Relaxed crystal structures

Pd(OH)2 (C2), relaxed in r2SCAN:
{"group": "C2", "cell": {"a": 5.671, "b": 5.588, "c": 6.303, "beta": 115.58}, "sites": [["Pd", "2a", 0, 0, 0], ["Pd", "2b", 0, 0.2545, 0.5], ["O", "4c", 0.1202, 0.2638, 0.2429], ["O", "4c", 0.1196, 0.7529, 0.2604], ["H", "4c", 0.3113, 0.257, 0.3101], ["H", "4c", 0.0941, 0.5877, 0.2012]]}

Cd(OH)2 (P-3m1), relaxed in r2SCAN:
{"group": "P-3m1", "cell": {"a": 3.518, "c": 4.655}, "sites": [["Cd", "1a", 0, 0, 0], ["O", "2d", "1/3", "2/3", 0.2373], ["H", "2d", "1/3", "2/3", 0.4445]]}

RbH2I2 (P-4m2), relaxed in r2SCAN:
{"group": "P-4m2", "cell": {"a": 4.749, "c": 13.677}, "sites": [["I", "1a", 0, 0, 0], ["I", "1d", 0, 0, 0.5], ["I", "2e", 0, 0, 0.2846], ["Rb", "2f", 0.5, 0.5, 0.1621], ["H", "4k", 0.4216, 0.5, 0.3904]]}

KH2I2 (P-4m2), relaxed in r2SCAN:
{"group": "P-4m2", "cell": {"a": 4.627, "c": 13.488}, "sites": [["I", "1a", 0, 0, 0], ["I", "1d", 0, 0, 0.5], ["I", "2e", 0, 0, 0.2811], ["K", "2f", 0.5, 0.5, 0.1639], ["H", "4k", 0.4195, 0.5, 0.3875]]}

Na4NH2(NH2) (Cm), relaxed in r2SCAN:
{"group": "Cm", "cell": {"a": 6.959, "b": 4.327, "c": 8.845, "beta": 93.25}, "sites": [["N", "2a", 0, 0, 0], ["N", "2a", 0.3014, 0, 0.3717], ["Na", "2a", 0.3345, 0, 0.1044], ["Na", "2a", 0.6431, 0, 0.4137], ["Na", "2a", -0.0139, 0, 0.739], ["Na", "2a", 0.6567, 0, 0.9372], ["H", "2a", -0.0182, 0, 0.1153], ["H", "2a", 0.1595, 0, 0.3338], ["H", "2a", 0.2952, 0, 0.4871], ["H", "2a", 0.6387, 0, 0.6749]]}

K2PH2 (Cm), relaxed in r2SCAN:
{"group": "Cm", "cell": {"a": 9.88, "b": 5.405, "c": 9.335, "beta": 93.03}, "sites": [["P", "2a", 0, 0, 0], ["P", "2a", 0.3189, 0, 0.4325], ["K", "2a", 0.3337, 0, 0.0888], ["K", "2a", 0.634, 0, 0.3516], ["K", "2a", -0.0332, 0, 0.627], ["K", "2a", 0.6558, 0, 0.8837], ["H", "2a", -0.0503, 0, 0.1422], ["H", "2a", 0.1792, 0, 0.3794], ["H", "2a", 0.2841, 0, 0.5782], ["H", "2a", 0.582, 0, 0.6203]]}

K2PH2 (Cm), relaxed in r2SCAN:
{"group": "Cm", "cell": {"a": 17.635, "b": 5.344, "c": 5.024, "beta": 103.73}, "sites": [["H", "2a", 0, 0, 0], ["K", "2a", 0.0197, 0, 0.517], ["K", "2a", 0.5265, 0, 0.024], ["K", "2a", 0.1827, 0, 0.153], ["K", "2a", 0.8338, 0, 0.8724], ["P", "2a", 0.6445, 0, 0.6483], ["H", "2a", 0.6895, 0, 0.4433], ["P", "2a", 0.3743, 0, 0.3727], ["H", "2a", 0.4577, 0, 0.4657], ["H", "2a", 0.3635, 0, 0.6456]]}

Na4NH2(NH2) (P1), relaxed in r2SCAN:
{"group": "P1", "cell": {"a": 4.478, "b": 4.151, "c": 7.434, "alpha": 107.45, "beta": 103.38, "gamma": 91.54}, "sites": [["H", "1a", 0, 0, 0], ["Na", "1a", 0.515, 0.1556, 0.0143], ["Na", "1a", 0.0807, 0.6125, 0.1795], ["Na", "1a", 0.5479, 0.2783, 0.4677], ["Na", "1a", 1.0832, 0.8586, 0.6072], ["N", "1a", 0.6326, 0.678, 0.3269], ["H", "1a", 0.635, 0.8162, 0.2323], ["N", "1a", 0.34, 0.423, 0.7457], ["H", "1a", 0.2087, 0.545, 0.8361], ["H", "1a", 0.5527, 0.5585, 0.8105]]}

Rb2PH2 (Cm), relaxed in r2SCAN:
{"group": "Cm", "cell": {"a": 18.385, "b": 5.613, "c": 5.327, "beta": 104.04}, "sites": [["H", "2a", 0, 0, 0], ["Rb", "2a", 0.0191, 0, 0.5169], ["Rb", "2a", 0.5257, 0, 0.0205], ["Rb", "2a", 0.1819, 0, 0.1655], ["Rb", "2a", 0.8322, 0, 0.8701], ["P", "2a", 0.6423, 0, 0.6455], ["H", "2a", 0.6882, 0, 0.4606], ["P", "2a", 0.3737, 0, 0.3595], ["H", "2a", 0.4531, 0, 0.4633], ["H", "2a", 0.3586, 0, 0.6104]]}

Rb2PH2 (Cm), relaxed in r2SCAN:
{"group": "Cm", "cell": {"a": 7.743, "b": 7.747, "c": 9.586, "beta": 111.35}, "sites": [["H", "2a", 0, 0, 0], ["Rb", "4b", 0.2803, 0.2511, 0.0705], ["Rb", "2a", 0.1733, 0, 0.3853], ["Rb", "2a", 0.8346, 0, 0.6751], ["P", "2a", 0.643, 0, 0.319], ["H", "2a", 0.5689, 0, 0.1581], ["P", "2a", 0.3934, 0, 0.7801], ["H", "4b", 0.4446, 0.131, 0.6973]]}

Rb2PH2 (Cm), relaxed in r2SCAN:
{"group": "Cm", "cell": {"a": 18.453, "b": 5.581, "c": 5.481, "beta": 106.77}, "sites": [["H", "2a", 0, 0, 0], ["Rb", "2a", 0.0251, 0, 0.5257], ["Rb", "2a", 0.5286, 0, 0.0343], ["Rb", "2a", 0.1847, 0, 0.1827], ["Rb", "2a", 0.8315, 0, 0.8578], ["P", "2a", 0.6501, 0, 0.6517], ["H", "2a", 0.5686, 0, 0.5719], ["P", "2a", 0.3751, 0, 0.3353], ["H", "2a", 0.4534, 0, 0.4735], ["H", "2a", 0.3523, 0, 0.5636]]}

Rb2PH2 (Imm2), relaxed in r2SCAN:
{"group": "Imm2", "cell": {"a": 5.487, "b": 5.323, "c": 18.967}, "sites": [["H", "2a", 0, 0, 0], ["Rb", "2b", 0, 0.5, 0.0316], ["Rb", "2b", 0, 0.5, 0.5335], ["Rb", "2a", 0, 0, 0.185], ["Rb", "2a", 0, 0, 0.8544], ["P", "2a", 0, 0, 0.6436], ["H", "2a", 0, 0, 0.7186], ["P", "2a", 0, 0, 0.3906], ["H", "4d", 0, 0.1931, 0.3381]]}

K2PH2 (Imm2), relaxed in PBEsol:
{"group": "Imm2", "cell": {"a": 5.179, "b": 5.026, "c": 17.987}, "sites": [["H", "2a", 0, 0, 0], ["K", "2b", 0, 0.5, 0.0299], ["K", "2b", 0, 0.5, 0.5346], ["K", "2a", 0, 0, 0.1829], ["K", "2a", 0, 0, 0.8567], ["P", "2a", 0, 0, 0.6421], ["H", "2a", 0, 0, 0.7219], ["P", "2a", 0, 0, 0.3918], ["H", "4d", 0, 0.2051, 0.3356]]}

K2PH2 (Cm), relaxed in PBEsol:
{"group": "Cm", "cell": {"a": 17.348, "b": 5.324, "c": 4.999, "beta": 104.17}, "sites": [["H", "2a", 0, 0, 0], ["K", "2a", 0.0176, 0, 0.516], ["K", "2a", 0.5247, 0, 0.0261], ["K", "2a", 0.1817, 0, 0.1435], ["K", "2a", 0.8327, 0, 0.8753], ["P", "2a", 0.6417, 0, 0.6531], ["H", "2a", 0.6859, 0, 0.4405], ["P", "2a", 0.3746, 0, 0.3634], ["H", "2a", 0.4605, 0, 0.468], ["H", "2a", 0.3617, 0, 0.6375]]}

K2PH2 (Imm2), relaxed in r2SCAN:
{"group": "Imm2", "cell": {"a": 5.227, "b": 5.075, "c": 18.099}, "sites": [["H", "2a", 0, 0, 0], ["K", "2b", 0, 0.5, 0.0297], ["K", "2b", 0, 0.5, 0.534], ["K", "2a", 0, 0, 0.1824], ["K", "2a", 0, 0, 0.8557], ["P", "2a", 0, 0, 0.6426], ["H", "2a", 0, 0, 0.7212], ["P", "2a", 0, 0, 0.3899], ["H", "4d", 0, 0.2025, 0.3349]]}
